Relaxed structures from a DFT study of these cases:
- bis(ethylcyclopentadienyl)ruthenium adsorbed on a full inhibitor layer of bis(dimethylamino)dimethylsilane (bound by SiMe2(NMe2)2 → SiC6H17N2* + ½ H2; 2.0 per nm²) on bare Mo(110)
- the reaction Ru(EtCp)2 → C14H17Ru* + H* (by C-H scission; Ru(EtCp)2 = bis(ethylcyclopentadienyl)ruthenium) at a full inhibitor layer of bis(dimethylamino)dimethylsilane (bound by SiMe2(NMe2)2 → SiC6H17N2* + ½ H2; 2.0 per nm²) on bare Mo(110)
- the reaction Ru(EtCp)2 → Ru(EtCp)* + EtCp* (Ru(EtCp)2 = bis(ethylcyclopentadienyl)ruthenium) at a full inhibitor layer of bis(dimethylamino)dimethylsilane (bound by SiMe2(NMe2)2 → SiC6H17N2* + ½ H2; 2.0 per nm²) on bare Mo(110)
- the reaction [C6H17N2Si]* + Ru(EtCp)2 → EtCp* + [C6H17N2Si]Ru(EtCp)* (Ru(EtCp)2 = bis(ethylcyclopentadienyl)ruthenium) at a full inhibitor layer of bis(dimethylamino)dimethylsilane (bound by SiMe2(NMe2)2 → SiC6H17N2* + ½ H2; 2.0 per nm²) on bare Mo(110)
- bis(ethylcyclopentadienyl)ruthenium adsorbed on a full inhibitor layer of bis(dimethylamino)dimethylsilane (bound by SiMe2(NMe2)2 → SiC6H17N2* + ½ H2; 2.0 per nm²), less one molecule per cell, on bare Mo(110)
- the reaction Ru(EtCp)2 → C14H17Ru* + H* (by C-H scission; Ru(EtCp)2 = bis(ethylcyclopentadienyl)ruthenium) at a full inhibitor layer of bis(dimethylamino)dimethylsilane (bound by SiMe2(NMe2)2 → SiC6H17N2* + ½ H2; 2.0 per nm²), less one molecule per cell, on bare Mo(110)

They can include metastable forms and reference structures, such as a clean host or a free molecule. Learned potentials proposed many of the starting structures, and made any amorphous part.

A slab (C32H69Mo88N6RuSi3), relaxed in r2SCAN+rVV10 with the first 44 atoms held:
199
Lattice="12.9631 0 0 -6.1003 11.8623 0 0 0 30" pbc="T T F"
Mo 6.482 0 6
Mo 9.15 0.539 6
Mo 11.819 1.078 6
Mo 1.525 1.618 6
Mo 4.194 2.157 6
Mo 6.863 2.696 6
Mo 9.532 3.235 6
Mo -0.762 3.774 6
Mo 1.906 4.314 6
Mo 4.575 4.853 6
Mo 7.244 5.392 6
Mo -3.05 5.931 6
Mo -0.381 6.47 6
Mo 2.288 7.01 6
Mo 4.957 7.549 6
Mo 7.625 8.088 6
Mo -2.669 8.627 6
Mo 0 9.166 6
Mo 2.669 9.706 6
Mo 5.338 10.245 6
Mo -4.957 10.784 6
Mo -2.288 11.323 6
Mo 0 0 8.223
Mo 2.669 0.539 8.223
Mo 5.338 1.078 8.223
Mo 8.007 1.618 8.223
Mo 10.676 2.157 8.223
Mo 0.381 2.696 8.223
Mo 3.05 3.235 8.223
Mo 5.719 3.774 8.223
Mo 8.388 4.314 8.223
Mo -1.906 4.853 8.223
Mo 0.763 5.392 8.223
Mo 3.431 5.931 8.223
Mo 6.1 6.47 8.223
Mo 8.769 7.01 8.223
Mo -1.525 7.549 8.223
Mo 1.144 8.088 8.223
Mo 3.813 8.627 8.223
Mo 6.482 9.166 8.223
Mo -3.813 9.706 8.223
Mo -1.144 10.245 8.223
Mo 1.525 10.784 8.223
Mo 4.194 11.323 8.223
Mo 6.87 2.685 10.433
Mo -0.377 6.454 10.447
Mo 2.262 7.023 10.422
Mo 5.36 10.239 10.441
Mo -4.972 10.796 10.437
Mo 6.478 0.003 10.46
Mo 9.162 0.545 10.479
Mo 11.811 1.074 10.465
Mo 1.545 1.626 10.465
Mo 4.199 2.158 10.461
Mo 9.517 3.229 10.478
Mo -0.791 3.758 10.461
Mo 1.914 4.318 10.472
Mo 4.562 4.85 10.454
Mo 7.256 5.405 10.473
Mo -3.045 5.943 10.476
Mo 4.943 7.544 10.465
Mo 7.635 8.1 10.472
Mo -2.674 8.618 10.481
Mo -0.007 9.164 10.459
Mo 2.671 9.717 10.459
Mo -2.288 11.311 10.462
Mo 5.65 3.804 12.545
Mo 0.818 5.361 12.549
Mo 2.678 0.571 12.57
Mo 5.319 1.093 12.591
Mo 7.962 1.654 12.638
Mo 0.359 2.676 12.553
Mo 8.404 4.344 12.584
Mo -1.936 4.825 12.585
Mo 3.477 5.918 12.621
Mo 6.127 6.525 12.615
Mo -1.484 7.508 12.639
Mo 1.172 8.055 12.559
Mo 3.816 8.606 12.563
Mo 6.489 9.189 12.574
Mo -3.751 9.709 12.642
Mo -1.153 10.295 12.64
Mo 1.538 10.716 12.625
Mo 4.152 11.332 12.621
Mo 6.862 11.853 12.583
Mo 2.985 3.194 12.748
Mo 10.706 2.112 12.76
Mo 8.715 7.042 12.756
C 4.978 5.359 14.318
H 5.585 4.373 14.425
C -2.647 10.014 14.64
C 3.077 10.94 14.592
H 5.724 6.117 14.693
H -1.543 10.257 14.723
H 1.988 10.64 14.689
H 0.69 3.453 14.939
H 1.312 5.136 14.94
H -2.341 5.53 14.889
H 8.661 3.596 14.983
N -1.39 7.402 15.016
H 5.754 1.574 15.114
N 7.852 1.653 15.055
H -0.592 5.472 15.132
H 0.719 7.382 15.123
H 7.741 9.505 15.063
H 3.579 10.12 15.119
H 5.641 11.534 15.124
H -0.144 1.074 15.189
N 10.767 1.574 15.217
N 8.642 7.572 15.225
H 3.952 7.724 15.196
H 6.606 8.155 15.199
H -3.104 10.855 15.177
H 6.533 0.001 15.338
N 2.76 3.656 15.255
H 6.941 3.511 15.351
C 1.393 4.149 15.416
C -1.499 5.997 15.42
H -0.002 8.978 15.377
Si 9.259 0.657 15.519
H 2.131 1.674 15.522
C 7.901 3.039 15.542
Si -2.768 8.418 15.545
C 11.879 0.659 15.58
C 6.607 1.06 15.587
C -0.125 7.915 15.589
C 7.568 8.543 15.56
H 10.343 3.592 15.715
H 3.838 1.935 15.849
Si 3.938 4.923 15.78
H 9.035 5.573 15.846
H 7.346 6.038 15.837
H -0.953 3.101 15.921
C 2.848 2.369 15.971
C 10.978 2.78 16.041
C 8.355 6.387 16.061
C 3.534 7.651 16.207
H 2.663 8.316 16.25
H 1.106 4.267 16.473
H -1.643 5.876 16.507
N 3.15 6.285 16.495
H 8.113 3.098 16.622
H 7.504 8.702 16.646
H 11.964 0.56 16.672
H 6.535 1.194 16.677
H -0.087 7.744 16.673
H -5.002 11.615 16.715
H 5.429 3.201 16.908
H 4.281 8.033 16.926
H 2.617 2.474 17.04
H 10.804 2.579 17.108
H 8.407 6.632 17.131
C 4.954 4.146 17.163
C 9.145 0.388 17.385
C -2.601 8.527 17.417
H 5.742 4.848 17.455
H 2.217 11.571 17.605
H 3.493 0.399 17.73
H -1.812 9.235 17.684
C -4.659 11.382 17.711
C 2.56 6.164 17.813
H 3.953 11.773 17.764
H 1.662 6.789 17.893
H -2.35 7.563 17.869
H -3.517 8.886 17.888
H 8.984 1.301 17.966
H 0.198 3.135 18.033
H 4.338 3.966 18.05
H 2.26 5.136 18.021
C -3.384 11.721 18.25
H 3.253 6.477 18.611
H 6.59 10.249 18.608
C -5.376 10.652 18.707
C 0.324 2.749 19.032
H 5.455 0.248 19.08
H 11.346 1.693 19.409
Ru 1.157 0.78 19.472
H 2.387 3.426 19.603
C -3.293 11.207 19.581
C -0.638 1.985 19.759
C 1.48 2.896 19.859
C -4.534 10.546 19.86
H 4.543 1.448 19.995
C 5.02 0.467 20.058
H -1.598 10.277 20.445
C -2.087 11.26 20.466
H 5.839 0.527 20.776
H -4.786 10.045 20.784
C -0.074 1.668 21.033
C 1.241 2.231 21.105
H -2.403 11.416 21.501
H -0.558 1.092 21.807
H 3.197 2.111 21.915
C 2.17 2.204 22.279
H 1.839 0.124 22.78
H 2.119 3.174 22.791
C 1.866 1.095 23.278
H 0.898 1.249 23.758
H 2.622 1.059 24.064

A slab (C32H69Mo88N6RuSi3), relaxed in r2SCAN+rVV10 with the first 44 atoms held:
199
Lattice="12.9631 0 0 -6.1003 11.8623 0 0 0 30" pbc="T T F"
Mo 6.482 0 6
Mo 9.15 0.539 6
Mo 11.819 1.078 6
Mo 1.525 1.618 6
Mo 4.194 2.157 6
Mo 6.863 2.696 6
Mo 9.532 3.235 6
Mo -0.762 3.774 6
Mo 1.906 4.314 6
Mo 4.575 4.853 6
Mo 7.244 5.392 6
Mo -3.05 5.931 6
Mo -0.381 6.47 6
Mo 2.288 7.01 6
Mo 4.957 7.549 6
Mo 7.625 8.088 6
Mo -2.669 8.627 6
Mo 0 9.166 6
Mo 2.669 9.706 6
Mo 5.338 10.245 6
Mo -4.957 10.784 6
Mo -2.288 11.323 6
Mo 0 0 8.223
Mo 2.669 0.539 8.223
Mo 5.338 1.078 8.223
Mo 8.007 1.618 8.223
Mo 10.676 2.157 8.223
Mo 0.381 2.696 8.223
Mo 3.05 3.235 8.223
Mo 5.719 3.774 8.223
Mo 8.388 4.314 8.223
Mo -1.906 4.853 8.223
Mo 0.763 5.392 8.223
Mo 3.431 5.931 8.223
Mo 6.1 6.47 8.223
Mo 8.769 7.01 8.223
Mo -1.525 7.549 8.223
Mo 1.144 8.088 8.223
Mo 3.813 8.627 8.223
Mo 6.482 9.166 8.223
Mo -3.813 9.706 8.223
Mo -1.144 10.245 8.223
Mo 1.525 10.784 8.223
Mo 4.194 11.323 8.223
Mo 6.865 2.693 10.44
Mo -0.384 6.463 10.44
Mo 2.263 7.021 10.424
Mo 5.36 10.236 10.436
Mo -4.971 10.793 10.44
Mo 6.486 0.005 10.46
Mo 9.161 0.549 10.476
Mo 11.812 1.074 10.464
Mo 1.533 1.613 10.451
Mo 4.2 2.156 10.454
Mo 9.518 3.233 10.477
Mo -0.786 3.758 10.461
Mo 1.907 4.325 10.463
Mo 4.571 4.861 10.46
Mo 7.256 5.405 10.484
Mo -3.043 5.941 10.473
Mo 4.937 7.538 10.476
Mo 7.632 8.091 10.479
Mo -2.679 8.62 10.48
Mo -0.002 9.166 10.457
Mo 2.674 9.717 10.462
Mo -2.286 11.31 10.459
Mo 0.815 5.354 12.548
Mo 2.675 0.562 12.578
Mo 5.314 1.102 12.586
Mo 7.96 1.657 12.642
Mo 0.389 2.69 12.573
Mo 3.008 3.175 12.6
Mo 5.636 3.809 12.576
Mo 8.406 4.349 12.587
Mo -1.92 4.828 12.587
Mo 6.114 6.515 12.639
Mo -1.478 7.507 12.626
Mo 1.177 8.055 12.564
Mo 3.817 8.602 12.562
Mo 6.486 9.178 12.576
Mo -3.751 9.707 12.636
Mo -1.145 10.303 12.63
Mo 1.548 10.727 12.629
Mo 4.159 11.336 12.614
Mo 6.862 11.849 12.575
Mo 10.717 2.122 12.738
Mo 3.453 5.899 12.673
Mo 8.726 7.042 12.766
C 4.874 5.405 14.412
H 5.349 4.362 14.531
C -2.636 10.025 14.626
C 3.124 11.011 14.599
H 5.742 6.099 14.662
H -1.547 10.319 14.713
H 2.045 10.696 14.719
H 8.64 3.667 14.941
H -2.124 5.506 14.891
N -1.305 7.445 14.984
H -0.073 1.16 15.079
N 10.831 1.646 15.146
N 7.888 1.698 15.051
H -0.365 5.58 15.1
H 0.805 7.487 15.084
H 7.751 9.465 15.107
H 3.66 10.209 15.114
H 5.719 11.607 15.083
H 5.791 1.567 15.167
N 8.714 7.553 15.192
H 3.935 7.936 15.16
H 6.661 8.076 15.228
H -3.126 10.845 15.169
H 1.412 3.118 15.3
H 6.921 3.53 15.333
H 0.034 9.08 15.278
H 6.614 0.02 15.397
C -1.31 6.039 15.401
Si 9.325 0.738 15.506
C 11.962 0.749 15.501
C 7.902 3.091 15.513
C -0.054 8.022 15.526
Si -2.712 8.421 15.522
C 6.668 1.084 15.622
C 7.618 8.484 15.577
H -0.906 3.26 15.669
H 10.34 3.634 15.702
H 7.51 5.923 15.728
H 9.23 5.582 15.795
H 3.565 1.838 15.92
C 11.071 2.872 15.935
H 1.285 4.78 15.891
C 8.482 6.338 15.997
C 1.668 3.79 16.137
Si 4.049 5.262 16.114
C 3.498 7.942 16.168
H 2.657 8.645 16.163
N 3.091 3.854 16.355
H -1.428 5.918 16.491
N 3.043 6.617 16.521
H 12.075 0.688 16.591
H 8.134 3.174 16.588
H -0.002 7.886 16.614
H 6.623 1.239 16.71
C 3.639 2.572 16.739
H 7.577 8.609 16.668
H 1.497 0.328 16.822
H 4.256 8.341 16.87
H 4.69 2.666 17.017
H 11.052 2.659 17.014
H 1.158 3.414 17.038
H 8.477 6.567 17.072
H 6.197 4.458 17.253
C 9.269 0.516 17.379
C 5.409 5.192 17.421
C -2.56 8.529 17.393
H 5.891 6.173 17.49
H 3.092 2.17 17.603
H 2.353 11.702 17.649
H 10.194 0.062 17.744
H -1.792 9.254 17.671
H 6.318 10.656 17.737
C -4.613 11.612 17.735
C 2.448 6.61 17.846
H -3.491 8.869 17.849
H 9.121 1.448 17.931
H 1.65 7.359 17.902
H -2.296 7.571 17.85
H 2.014 5.636 18.07
C 7.273 10.805 18.219
H 4.96 4.98 18.396
H 3.522 0.134 18.58
H 3.173 6.853 18.642
H -0.22 3.061 18.651
C -3.54 11.514 18.675
H 2.357 3.701 19.037
C 7.687 10.216 19.453
C -0.055 2.516 19.569
Ru 0.822 0.517 19.667
C -3.941 10.648 19.744
H 11.001 1.366 19.83
H 3.896 2.039 20.099
C 2.296 3.493 20.109
H 7.096 9.555 20.071
C 11.984 1.624 20.194
C 1.137 2.579 20.361
H 4.431 3.698 20.4
H -1.287 11.282 20.5
C 3.64 2.974 20.6
H 2.083 4.457 20.591
H -2.661 9.187 20.565
C -3.101 10.145 20.875
C -1.99 11.088 21.313
C -0.363 1.124 21.382
C 0.937 1.711 21.484
H 3.699 0.183 21.633
H 3.631 2.786 21.675
H -3.755 9.918 21.722
H 12.165 0.42 22.075
H -1.423 10.66 22.141
H 1.647 1.527 22.277

A slab (C18H51Mo88N6Si3), relaxed in r2SCAN+rVV10 with the first 44 atoms held:
166
Lattice="12.9631 0 0 -6.1003 11.8623 0 0 0 27.5" pbc="T T F"
Mo 6.482 0 6
Mo 9.15 0.539 6
Mo 11.819 1.078 6
Mo 1.525 1.618 6
Mo 4.194 2.157 6
Mo 6.863 2.696 6
Mo 9.532 3.235 6
Mo -0.762 3.774 6
Mo 1.906 4.314 6
Mo 4.575 4.853 6
Mo 7.244 5.392 6
Mo -3.05 5.931 6
Mo -0.381 6.47 6
Mo 2.288 7.01 6
Mo 4.957 7.549 6
Mo 7.625 8.088 6
Mo -2.669 8.627 6
Mo 0 9.166 6
Mo 2.669 9.706 6
Mo 5.338 10.245 6
Mo -4.957 10.784 6
Mo -2.288 11.323 6
Mo 0 0 8.223
Mo 2.669 0.539 8.223
Mo 5.338 1.078 8.223
Mo 8.007 1.618 8.223
Mo 10.676 2.157 8.223
Mo 0.381 2.696 8.223
Mo 3.05 3.235 8.223
Mo 5.719 3.774 8.223
Mo 8.388 4.314 8.223
Mo -1.906 4.853 8.223
Mo 0.763 5.392 8.223
Mo 3.431 5.931 8.223
Mo 6.1 6.47 8.223
Mo 8.769 7.01 8.223
Mo -1.525 7.549 8.223
Mo 1.144 8.088 8.223
Mo 3.813 8.627 8.223
Mo 6.482 9.166 8.223
Mo -3.813 9.706 8.223
Mo -1.144 10.245 8.223
Mo 1.525 10.784 8.223
Mo 4.194 11.323 8.223
Mo 6.868 2.692 10.437
Mo -0.384 6.463 10.443
Mo 2.261 7.02 10.425
Mo 5.359 10.235 10.436
Mo -4.971 10.793 10.439
Mo 6.486 0.004 10.46
Mo 9.162 0.547 10.476
Mo 11.811 1.075 10.466
Mo 1.533 1.614 10.452
Mo 4.201 2.157 10.454
Mo 9.52 3.233 10.476
Mo -0.785 3.762 10.46
Mo 1.908 4.325 10.464
Mo 4.569 4.861 10.459
Mo 7.256 5.404 10.485
Mo -3.044 5.943 10.475
Mo 4.936 7.538 10.476
Mo 7.63 8.09 10.479
Mo -2.678 8.62 10.48
Mo -0.003 9.165 10.458
Mo 2.673 9.716 10.462
Mo -2.285 11.311 10.457
Mo 2.678 0.562 12.576
Mo 5.32 1.104 12.587
Mo 7.966 1.655 12.637
Mo 0.391 2.696 12.571
Mo 3.009 3.174 12.607
Mo 5.638 3.807 12.568
Mo 8.413 4.35 12.589
Mo -1.919 4.831 12.588
Mo 0.812 5.355 12.556
Mo 6.112 6.512 12.641
Mo -1.487 7.509 12.641
Mo 1.173 8.052 12.564
Mo 3.814 8.602 12.564
Mo 6.483 9.175 12.572
Mo -3.755 9.708 12.626
Mo -1.144 10.307 12.626
Mo 1.546 10.727 12.632
Mo 4.152 11.331 12.612
Mo 6.86 11.851 12.575
Mo 10.725 2.122 12.733
Mo 3.452 5.898 12.671
Mo 8.722 7.05 12.766
C 4.875 5.378 14.402
H 5.354 4.334 14.514
C -2.652 10.072 14.604
C 3.112 11.006 14.604
H 5.738 6.074 14.666
H -1.559 10.355 14.696
H 2.024 10.721 14.72
H 8.759 3.665 14.908
N 7.93 1.727 15.034
H -2.153 5.538 14.961
N -1.337 7.483 15.025
H 5.727 11.558 14.966
H -0.036 1.091 15.068
H 0.772 7.519 15.121
H 7.726 9.517 15.076
H 3.623 10.19 15.124
H -3.135 10.903 15.138
N 10.873 1.603 15.15
H 5.83 1.654 15.158
H -0.403 5.619 15.192
N 8.686 7.61 15.211
H 3.875 7.891 15.172
H 6.634 8.132 15.207
H 7.022 3.599 15.252
H 0.011 9.116 15.298
H 6.614 0.089 15.408
H 1.321 3.04 15.361
Si 9.342 0.736 15.507
C 11.988 0.668 15.452
C 7.981 3.129 15.47
C -1.351 6.083 15.472
Si -2.74 8.482 15.522
C 6.695 1.155 15.619
H -0.855 3.228 15.614
C -0.082 8.062 15.559
C 7.585 8.546 15.564
H 10.397 3.566 15.816
H 1.292 4.753 15.797
H 9.182 5.637 15.824
H 7.467 5.998 15.762
H 3.418 1.722 15.966
C 11.159 2.81 15.954
C 8.444 6.403 16.025
C 1.637 3.772 16.121
Si 4.045 5.188 16.095
C 3.476 7.876 16.196
H 2.627 8.569 16.231
N 3.069 3.782 16.269
H 12.097 0.514 16.535
H 8.184 3.225 16.549
N 3.053 6.538 16.541
H -1.48 5.991 16.563
H -0.031 7.94 16.65
H 6.659 1.325 16.704
C 3.576 2.505 16.723
H 7.521 8.689 16.653
H 4.642 2.562 16.933
H 4.252 8.272 16.877
H 11.238 2.566 17.023
H 1.143 3.513 17.074
H 8.445 6.637 17.099
H 6.189 4.327 17.199
C 9.271 0.542 17.38
C 5.399 5.05 17.403
C -2.611 8.702 17.389
H 5.879 6.027 17.524
H 3.066 2.191 17.648
H -1.765 9.35 17.629
H 2.33 11.767 17.661
H 10.176 0.056 17.753
H -3.504 9.189 17.79
H 9.163 1.49 17.915
C 2.481 6.495 17.875
H 1.59 7.132 17.93
H -2.475 7.764 17.934
H 2.185 5.477 18.133
H 4.951 4.787 18.367
H 3.183 6.851 18.647

A slab (C18H51Mo88N6Si3), relaxed in r2SCAN+rVV10 with the first 44 atoms held:
166
Lattice="12.9631 0 0 -6.1003 11.8623 0 0 0 27.5" pbc="T T F"
Mo 6.482 0 6
Mo 9.15 0.539 6
Mo 11.819 1.078 6
Mo 1.525 1.618 6
Mo 4.194 2.157 6
Mo 6.863 2.696 6
Mo 9.532 3.235 6
Mo -0.762 3.774 6
Mo 1.906 4.314 6
Mo 4.575 4.853 6
Mo 7.244 5.392 6
Mo -3.05 5.931 6
Mo -0.381 6.47 6
Mo 2.288 7.01 6
Mo 4.957 7.549 6
Mo 7.625 8.088 6
Mo -2.669 8.627 6
Mo 0 9.166 6
Mo 2.669 9.706 6
Mo 5.338 10.245 6
Mo -4.957 10.784 6
Mo -2.288 11.323 6
Mo 0 0 8.223
Mo 2.669 0.539 8.223
Mo 5.338 1.078 8.223
Mo 8.007 1.618 8.223
Mo 10.676 2.157 8.223
Mo 0.381 2.696 8.223
Mo 3.05 3.235 8.223
Mo 5.719 3.774 8.223
Mo 8.388 4.314 8.223
Mo -1.906 4.853 8.223
Mo 0.763 5.392 8.223
Mo 3.431 5.931 8.223
Mo 6.1 6.47 8.223
Mo 8.769 7.01 8.223
Mo -1.525 7.549 8.223
Mo 1.144 8.088 8.223
Mo 3.813 8.627 8.223
Mo 6.482 9.166 8.223
Mo -3.813 9.706 8.223
Mo -1.144 10.245 8.223
Mo 1.525 10.784 8.223
Mo 4.194 11.323 8.223
Mo 4.196 2.158 10.443
Mo 6.863 2.703 10.45
Mo -0.382 6.466 10.439
Mo 5.352 10.228 10.441
Mo -4.972 10.796 10.438
Mo 6.488 0.007 10.456
Mo 9.162 0.545 10.479
Mo 11.81 1.072 10.472
Mo 1.533 1.612 10.455
Mo 9.524 3.229 10.472
Mo -0.787 3.761 10.46
Mo 1.904 4.315 10.455
Mo 4.582 4.857 10.468
Mo 7.277 5.405 10.461
Mo -3.045 5.94 10.477
Mo 2.285 7.011 10.46
Mo 4.942 7.542 10.467
Mo 7.63 8.084 10.483
Mo -2.678 8.622 10.476
Mo 0.002 9.159 10.461
Mo 2.667 9.722 10.455
Mo -2.28 11.315 10.456
Mo 5.673 3.791 12.547
Mo -0.001 0.005 12.578
Mo 2.678 0.575 12.572
Mo 5.325 1.099 12.583
Mo 7.976 1.653 12.631
Mo 0.399 2.709 12.571
Mo 3.057 3.236 12.605
Mo 8.403 4.352 12.599
Mo -1.926 4.828 12.585
Mo 0.796 5.359 12.555
Mo 6.066 6.485 12.626
Mo -1.501 7.517 12.632
Mo 1.138 8.065 12.577
Mo 3.844 8.558 12.598
Mo 6.517 9.22 12.561
Mo -3.748 9.724 12.617
Mo -1.144 10.322 12.625
Mo 1.544 10.727 12.636
Mo 4.139 11.305 12.62
Mo 10.73 2.125 12.728
Mo 3.405 5.899 12.691
Mo 8.699 7.062 12.75
C 4.346 6.872 14.478
H 5.489 6.78 14.577
H 4.174 7.985 14.638
C -2.637 10.097 14.597
C 3.047 11.057 14.608
H -1.538 10.352 14.695
H 1.949 10.811 14.722
H 8.894 3.679 14.849
H -2.345 5.592 14.928
H 5.668 11.519 14.934
N 7.938 1.808 15.019
N -1.395 7.47 15.004
H 7.784 9.644 14.986
H -0.046 1.016 15.07
N 10.882 1.596 15.149
H 5.831 1.818 15.143
H 7.127 3.74 15.056
H -0.585 5.542 15.108
H 0.72 7.428 15.088
H 3.526 10.222 15.127
H -3.102 10.94 15.126
N 8.639 7.691 15.19
H 6.613 8.319 15.17
H 1.896 4.642 15.292
H 0.01 9.045 15.316
C 11.96 0.614 15.438
C 8.038 3.226 15.376
C -1.49 6.068 15.426
H 6.563 0.235 15.451
Si 9.32 0.783 15.509
C -0.114 7.986 15.545
Si -2.761 8.508 15.514
C 7.586 8.696 15.498
C 6.679 1.305 15.622
H -0.751 3.141 15.633
H 4.651 3.919 15.701
H 10.518 3.584 15.817
H 8.992 5.698 15.843
H 7.305 6.188 15.771
C 11.232 2.781 15.96
C 8.311 6.521 16.029
Si 4.081 6.245 16.248
C 1.767 4.831 16.365
H 12.059 0.435 16.519
H 8.163 3.381 16.46
C 4.927 4.603 16.511
H 6.013 4.673 16.536
H -1.592 5.963 16.519
H 0.695 4.894 16.573
H -0.05 7.824 16.629
H 3.563 8.929 16.602
H 7.518 8.876 16.581
H 6.646 1.519 16.699
N 2.422 6.066 16.762
H 2.15 3.949 16.908
H 11.285 2.53 17.029
H 8.332 6.776 17.097
H 5.177 9.491 17.077
N 4.829 7.407 17.302
C 4.372 8.778 17.32
C 9.237 0.594 17.381
C -2.626 8.709 17.381
H 4.598 4.154 17.453
H -1.763 9.333 17.625
H 2.282 11.837 17.658
H 10.131 0.092 17.761
H -3.507 9.214 17.785
H 9.144 1.546 17.912
H -2.512 7.763 17.918
C 2.112 6.373 18.148
H 1.024 6.439 18.277
H 3.979 9.06 18.309
H 5.991 6.056 18.409
H 2.545 7.326 18.449
C 5.608 7.074 18.471
H 6.471 7.748 18.571
H 2.47 5.599 18.85
H 5.022 7.162 19.4
